Relaxed structures: Pm-3m HfRu(111) on P6/mmm SrPd5(0001)

4 cells of HfRu(111) on 3 of SrPd5(0001), with [1-10] along [1-100]; the film is strained by +2.5% and +2.5% in the plane and −1.8% along its normal. The learned potential PET-MAD placed the film on the substrate, for up to three pairs of terminations. DFT then relaxed up to 6 Å on each side of the interface, with the rest of the substrate held and the rest of the film rigid, and the same atoms of each slab alone.

The interface (28 Hf, 45 Pd, 28 Ru and 9 Sr atoms), relaxed in r2SCAN+rVV10:
110
Lattice="0 9.3312 0 -8.081 -4.6656 0 0 0 38.4" pbc="T T F"
Pd -5.386 -3.104 7.184
Pd -2.693 -1.55 7.185
Pd -8.08 1.562 7.184
Pd -2.693 1.562 7.184
Pd -5.387 3.116 7.185
Pd 0.001 3.116 7.185
Sr -5.388 0.004 7.487
Sr -0.001 0.004 7.487
Sr -2.695 4.669 7.487
Pd -6.734 -2.332 9.394
Pd -4.039 -2.332 9.395
Pd -2.693 0.002 9.394
Pd -6.733 2.334 9.395
Pd -4.041 2.333 9.394
Pd -1.346 2.334 9.395
Pd -5.387 4.668 9.394
Pd 0 4.668 9.394
Pd -1.347 6.999 9.394
Pd -5.387 -3.109 11.568
Pd -2.694 -1.553 11.569
Sr -5.389 0.001 11.643
Sr -0.002 0.001 11.643
Pd -2.694 1.556 11.568
Pd -5.387 3.112 11.569
Pd 0 3.112 11.569
Sr -2.695 4.667 11.643
Pd 0 6.222 11.568
Pd -7.999 0.026 13.727
Pd -2.709 -0.032 13.73
Pd -4.094 2.309 13.729
Pd -1.31 2.263 13.749
Pd -6.697 -2.336 13.827
Pd -4.055 -2.308 13.792
Pd -1.31 7.053 13.764
Pd -6.735 2.371 13.949
Pd -5.404 4.674 13.855
Sr -2.655 4.662 15.037
Sr -5.464 0.042 15.78
Sr -7.957 4.678 15.773
Pd -2.844 1.423 15.857
Pd -0.035 3.205 15.921
Pd -2.684 -1.536 16.066
Pd -0.297 6.105 16.114
Pd -4.951 3.328 16.349
Pd -5.029 6.149 16.307
Pd -2.085 3.215 17.509
Pd -2.662 5.701 17.793
Pd -6.781 -2.119 18.021
Pd -6.776 2.297 17.985
Pd -2.202 0.209 18.064
Pd -4.148 -1.688 18.683
Pd -0.223 4.782 18.747
Pd -4.121 2.235 18.805
Hf -5.032 4.856 18.949
Pd -7.672 4.772 18.955
Hf -1.309 7.273 19.393
Hf -5.634 0.2 19.57
Hf -1.244 2.295 19.634
Ru -2.663 4.758 20.495
Ru -6.716 -2.224 20.629
Ru -2.794 0.131 20.627
Ru -6.749 2.501 20.61
Hf -4.056 -2.25 21.328
Hf -4.074 2.507 21.407
Hf -0.071 4.816 21.424
Hf -8.062 -4.575 21.495
Ru -5.441 0.133 22.344
Ru -5.376 4.79 22.342
Ru -1.371 7.127 22.313
Ru -1.361 2.446 22.365
Hf -6.733 -2.197 23.244
Hf -2.739 0.117 23.23
Hf -2.73 4.802 23.219
Hf -6.742 2.447 23.257
Ru -4.056 -2.204 24.147
Ru -0.016 0.122 24.181
Ru -4.057 2.459 24.165
Ru -0.031 4.795 24.165
Hf -5.406 0.129 25.054
Hf -1.365 2.461 25.054
Hf -5.406 4.794 25.054
Hf -1.365 7.127 25.054
Ru -6.753 -2.204 25.966
Ru -2.712 0.129 25.966
Ru -6.753 2.461 25.966
Ru -2.712 4.794 25.966
Hf -4.059 -2.206 26.925
Hf -0.019 0.127 26.925
Hf -4.059 2.46 26.925
Hf -0.019 4.793 26.925
Ru -5.403 0.128 27.799
Ru -1.362 2.46 27.799
Ru -5.403 4.793 27.799
Ru -1.362 7.126 27.799
Hf -6.751 -2.208 28.744
Hf -2.711 0.125 28.744
Hf -6.751 2.457 28.744
Hf -2.711 4.79 28.744
Ru -4.055 -2.207 29.594
Ru -0.015 0.126 29.594
Ru -4.055 2.458 29.594
Ru -0.015 4.791 29.594
Hf -5.404 0.123 30.532
Hf -1.363 2.456 30.532
Hf -5.404 4.788 30.532
Hf -1.363 7.121 30.532
Ru -6.751 -2.211 31.198
Ru -2.71 0.122 31.198
Ru -6.751 2.455 31.198
Ru -2.71 4.787 31.198

The strained slab of Pm-3m HfRu(111) alone (28 Hf and 28 Ru atoms), relaxed in r2SCAN+rVV10:
56
Lattice="0 9.3312 0 -8.081 -4.6656 0 0 0 25.6" pbc="T T F"
Hf -5.367 0.152 7.086
Hf -1.326 2.485 7.086
Hf -5.367 4.818 7.086
Hf -1.326 7.15 7.086
Ru -6.712 -2.178 7.955
Ru -2.671 0.155 7.955
Ru -6.712 2.488 7.955
Ru -2.671 4.82 7.955
Hf -8.061 -4.514 8.704
Hf -4.021 -2.182 8.704
Hf -8.061 0.151 8.704
Hf -4.021 2.484 8.704
Ru -5.368 0.15 9.652
Ru -1.328 2.483 9.652
Ru -5.368 4.816 9.652
Ru -1.328 7.148 9.652
Hf -6.715 -2.182 10.579
Hf -2.674 0.151 10.579
Hf -6.715 2.484 10.579
Hf -2.674 4.817 10.579
Ru -8.062 -4.515 11.496
Ru -4.022 -2.183 11.496
Ru -8.062 0.15 11.496
Ru -4.022 2.483 11.496
Hf -5.368 0.152 12.398
Hf -1.327 2.485 12.398
Hf -5.368 4.818 12.398
Hf -1.327 7.151 12.398
Ru -6.714 -2.18 13.31
Ru -2.674 0.152 13.31
Ru -6.714 2.485 13.31
Ru -2.674 4.818 13.31
Hf -8.061 -4.515 14.269
Hf -4.021 -2.182 14.269
Hf -8.061 0.151 14.269
Hf -4.021 2.484 14.269
Ru -5.365 0.151 15.143
Ru -1.324 2.484 15.143
Ru -5.365 4.817 15.143
Ru -1.324 7.15 15.143
Hf -6.713 -2.184 16.087
Hf -2.673 0.148 16.087
Hf -6.713 2.481 16.087
Hf -2.673 4.814 16.087
Ru -8.058 -4.516 16.937
Ru -4.017 -2.183 16.937
Ru -8.058 0.149 16.937
Ru -4.017 2.482 16.937
Hf -5.365 0.146 17.875
Hf -1.325 2.479 17.875
Hf -5.365 4.812 17.875
Hf -1.325 7.145 17.875
Ru -6.713 -2.187 18.542
Ru -2.672 0.146 18.542
Ru -6.713 2.478 18.542
Ru -2.672 4.811 18.542

The interface (28 Hf, 45 Pd, 28 Ru and 9 Sr atoms), relaxed in r2SCAN+rVV10:
110
Lattice="0 9.3312 0 -8.081 -4.6656 0 0 0 38.4" pbc="T T F"
Pd -5.386 -3.104 7.188
Pd -2.693 -1.55 7.189
Pd -8.08 1.562 7.188
Pd -2.693 1.562 7.188
Pd -5.387 3.116 7.189
Pd 0.001 3.116 7.189
Sr -5.388 0.004 7.491
Sr -0.001 0.004 7.491
Sr -2.695 4.669 7.491
Pd -6.734 -2.332 9.398
Pd -4.039 -2.332 9.398
Pd -2.693 0.002 9.397
Pd -6.733 2.334 9.398
Pd -4.041 2.333 9.398
Pd -1.346 2.334 9.398
Pd -5.387 4.668 9.397
Pd 0 4.668 9.397
Pd -1.347 6.999 9.398
Pd -5.387 -3.109 11.572
Pd -2.694 -1.553 11.573
Sr -5.389 0.001 11.647
Sr -0.002 0.001 11.647
Pd -2.694 1.556 11.572
Pd -5.387 3.112 11.573
Pd 0 3.112 11.573
Sr -2.695 4.667 11.647
Pd 0 6.222 11.572
Pd -2.729 -0.007 13.749
Pd -1.326 2.31 13.748
Pd -4.035 2.372 13.743
Pd -6.742 -2.361 13.79
Pd -4.066 -2.313 13.794
Pd -6.714 2.367 13.764
Pd -0.001 4.636 13.767
Pd -5.358 4.685 13.792
Pd -1.376 7.009 13.767
Sr -5.511 0.052 15.612
Sr -8.072 4.539 15.623
Sr -2.586 4.751 15.635
Pd -8.058 1.553 15.886
Pd -2.697 1.563 15.876
Pd -8.079 -1.875 16.109
Pd -2.998 -1.399 16.106
Pd -5.121 3.287 16.104
Pd -5.387 6.217 16.056
Pd -6.661 2.324 18.025
Pd -0.053 4.612 18.022
Pd -1.358 7.066 17.998
Pd -1.864 0.27 18.065
Pd -4.222 1.45 18.069
Pd -2.018 2.908 18.094
Pd -6.085 -1.647 18.253
Pd -6.29 4.894 18.273
Pd -3.774 6.127 18.269
Ru -3.908 -0.745 19.635
Ru -0.091 1.672 19.626
Ru -4.099 3.762 19.623
Ru -0.009 6.232 19.973
Hf -5.388 -3.091 20.385
Hf -5.435 1.518 20.399
Hf -1.373 3.969 20.4
Hf -1.284 8.557 20.394
Ru -6.736 -0.762 21.384
Ru -2.7 1.562 21.351
Ru -6.744 3.905 21.38
Ru -2.699 6.224 21.386
Hf -4.025 -0.766 22.18
Hf -0.011 1.59 22.176
Hf -4.057 3.889 22.176
Hf -0.003 6.237 22.365
Ru -5.39 -3.093 23.171
Ru -1.348 -0.749 23.187
Ru -5.382 1.567 23.188
Ru -1.36 3.898 23.189
Hf -6.719 -0.781 24.044
Hf -2.695 1.575 24.016
Hf -6.726 3.934 24.042
Hf -2.724 6.234 24.043
Ru -4.042 -0.757 24.977
Ru -0.002 1.576 24.977
Ru -4.042 3.909 24.977
Ru -0.002 6.241 24.977
Hf -5.389 -3.09 25.889
Hf -1.348 -0.757 25.889
Hf -5.389 1.576 25.889
Hf -1.348 3.909 25.889
Ru -6.733 -0.758 26.823
Ru -2.692 1.575 26.823
Ru -6.733 3.908 26.823
Ru -2.692 6.241 26.823
Hf -4.04 -0.758 27.75
Hf 0.001 1.574 27.75
Hf -4.04 3.907 27.75
Hf 0.001 6.24 27.75
Ru -5.385 -3.091 28.659
Ru -1.345 -0.759 28.659
Ru -5.385 1.574 28.659
Ru -1.345 3.907 28.659
Hf -6.732 -0.758 29.622
Hf -2.691 1.574 29.622
Hf -6.732 3.907 29.622
Hf -2.691 6.24 29.622
Ru -8.075 -3.093 30.356
Ru -4.035 -0.76 30.356
Ru -8.075 1.573 30.356
Ru -4.035 3.906 30.356
Hf -5.386 -3.09 31.241
Hf -1.345 -0.757 31.241
Hf -5.386 1.576 31.241
Hf -1.345 3.909 31.241

The strained slab of Pm-3m HfRu(111) alone (28 Hf and 28 Ru atoms), relaxed in r2SCAN+rVV10:
56
Lattice="0 9.3312 0 -8.081 -4.6656 0 0 0 25.6" pbc="T T F"
Ru -4.049 -0.777 7.076
Ru -0.007 1.554 7.077
Ru -4.045 3.888 7.076
Ru -0.007 6.221 7.077
Hf -5.389 -3.098 7.743
Hf -1.349 -0.765 7.743
Hf -5.389 1.568 7.743
Hf -1.348 3.9 7.743
Ru -6.742 -0.774 8.663
Ru -2.701 1.559 8.663
Ru -6.742 3.891 8.663
Ru -2.701 6.224 8.664
Hf -4.044 -0.767 9.528
Hf -0.003 1.565 9.528
Hf -4.044 3.898 9.528
Hf -0.004 6.231 9.528
Ru -5.39 -3.1 10.464
Ru -1.35 -0.767 10.464
Ru -5.39 1.566 10.464
Ru -1.35 3.899 10.464
Hf -6.737 -0.766 11.353
Hf -2.697 1.567 11.353
Hf -6.737 3.9 11.353
Hf -2.697 6.233 11.353
Ru -4.043 -0.764 12.281
Ru -0.002 1.569 12.281
Ru -4.043 3.902 12.281
Ru -0.002 6.235 12.281
Hf -5.39 -3.096 13.194
Hf -1.349 -0.764 13.194
Hf -5.39 1.569 13.194
Hf -1.349 3.902 13.194
Ru -6.734 -0.764 14.128
Ru -2.693 1.569 14.128
Ru -6.734 3.901 14.128
Ru -2.693 6.234 14.128
Hf -4.04 -0.765 15.054
Hf 0 1.568 15.054
Hf -4.04 3.901 15.054
Hf 0 6.233 15.054
Ru -5.386 -3.098 15.963
Ru -1.345 -0.765 15.963
Ru -5.386 1.568 15.963
Ru -1.345 3.9 15.963
Hf -6.733 -0.765 16.927
Hf -2.692 1.568 16.927
Hf -6.733 3.901 16.927
Hf -2.692 6.234 16.927
Ru -8.076 -3.099 17.661
Ru -4.035 -0.767 17.661
Ru -8.076 1.566 17.661
Ru -4.035 3.899 17.661
Hf -5.387 -3.096 18.546
Hf -1.346 -0.763 18.546
Hf -5.387 1.569 18.546
Hf -1.346 3.902 18.546

The interface (28 Hf, 45 Pd, 28 Ru and 9 Sr atoms), relaxed in r2SCAN+rVV10:
110
Lattice="0 9.3312 0 -8.081 -4.6656 0 0 0 38.4" pbc="T T F"
Pd -6.736 -2.33 7.136
Pd -2.694 0.004 7.135
Pd -6.731 2.333 7.135
Pd -4.042 2.335 7.136
Pd -1.344 2.333 7.135
Pd -5.388 4.669 7.135
Pd 0 4.669 7.135
Pd -4.037 6.998 7.135
Pd -1.348 7.001 7.136
Sr -8.077 -4.662 9.236
Sr -5.383 0.004 9.236
Sr -2.69 4.67 9.236
Pd -5.384 -3.106 9.33
Pd -8.075 -1.551 9.332
Pd -2.688 -1.551 9.332
Pd -8.078 1.56 9.33
Pd -2.691 1.56 9.33
Pd -5.381 3.114 9.332
Pd -6.734 -2.334 11.496
Pd -2.694 0 11.494
Pd -6.731 2.329 11.493
Pd -4.04 2.331 11.496
Pd -1.343 2.329 11.493
Pd -5.388 4.666 11.494
Pd 0 4.666 11.494
Pd -4.037 6.994 11.493
Pd -1.346 6.997 11.496
Sr -8.079 4.664 13.082
Sr -5.39 -0.004 13.523
Sr -2.693 4.667 13.55
Pd -2.738 -1.581 13.718
Pd -2.712 1.584 13.72
Pd -5.351 3.107 13.72
Pd -0.035 3.159 13.72
Pd -5.328 6.217 13.72
Pd -0.001 6.168 13.718
Pd -6.674 -2.225 15.844
Pd -2.827 0 15.862
Pd -6.671 2.221 15.861
Pd -1.421 2.446 15.879
Pd -5.257 4.66 15.877
Pd -1.415 6.884 15.864
Pd -4.042 2.335 16.141
Pd -0.011 4.664 16.139
Pd -4.04 6.99 16.138
Sr -0.004 0 16.391
Sr -5.393 -0.004 17.507
Sr -2.699 4.663 17.655
Pd -5.795 -3.329 18.229
Pd -8.071 -2.015 18.229
Pd -2.31 -1.323 18.226
Pd -2.304 1.314 18.244
Pd -8.077 2.008 18.227
Pd -5.796 3.331 18.243
Hf -0.01 9.323 19.659
Hf -4.083 -2.271 19.791
Hf -8.013 -0.002 19.791
Hf -4.084 2.265 19.797
Ru -1.368 2.378 20.664
Ru -5.345 4.674 20.664
Ru -1.374 6.96 20.664
Ru -5.391 0.003 20.767
Hf -6.755 -2.36 21.416
Hf -2.667 0.001 21.419
Hf -6.754 2.361 21.419
Hf -2.7 4.664 21.471
Ru -0.006 -0.002 22.348
Ru -4.038 2.347 22.442
Ru -0.014 4.665 22.445
Ru -4.041 6.99 22.445
Hf -5.391 0.003 23.324
Hf -1.348 2.336 23.319
Hf -5.392 4.67 23.319
Hf -1.351 7 23.317
Ru -6.742 -2.337 24.229
Ru -2.687 0.005 24.227
Ru -6.741 2.346 24.227
Ru -2.695 4.672 24.253
Hf -4.042 -2.326 25.135
Hf -0.002 0.006 25.135
Hf -4.042 2.339 25.135
Hf -0.002 4.672 25.135
Ru -5.389 0.006 26.048
Ru -1.348 2.339 26.048
Ru -5.389 4.672 26.048
Ru -1.348 7.005 26.048
Hf -6.736 -2.328 27.006
Hf -2.695 0.005 27.006
Hf -6.736 2.338 27.006
Hf -2.695 4.671 27.006
Ru -8.08 -4.66 27.881
Ru -4.039 -2.327 27.881
Ru -8.08 0.005 27.881
Ru -4.039 2.338 27.881
Hf -5.388 0.002 28.825
Hf -1.347 2.335 28.825
Hf -5.388 4.668 28.825
Hf -1.347 7.001 28.825
Ru -6.732 -2.329 29.675
Ru -2.692 0.004 29.675
Ru -6.732 2.336 29.675
Ru -2.692 4.669 29.675
Hf -4.04 -2.332 30.613
Hf 0.001 0.001 30.613
Hf -4.04 2.333 30.613
Hf 0.001 4.666 30.613
Ru -5.387 0 31.279
Ru -1.347 2.333 31.279
Ru -5.387 4.665 31.279
Ru -1.347 6.998 31.279
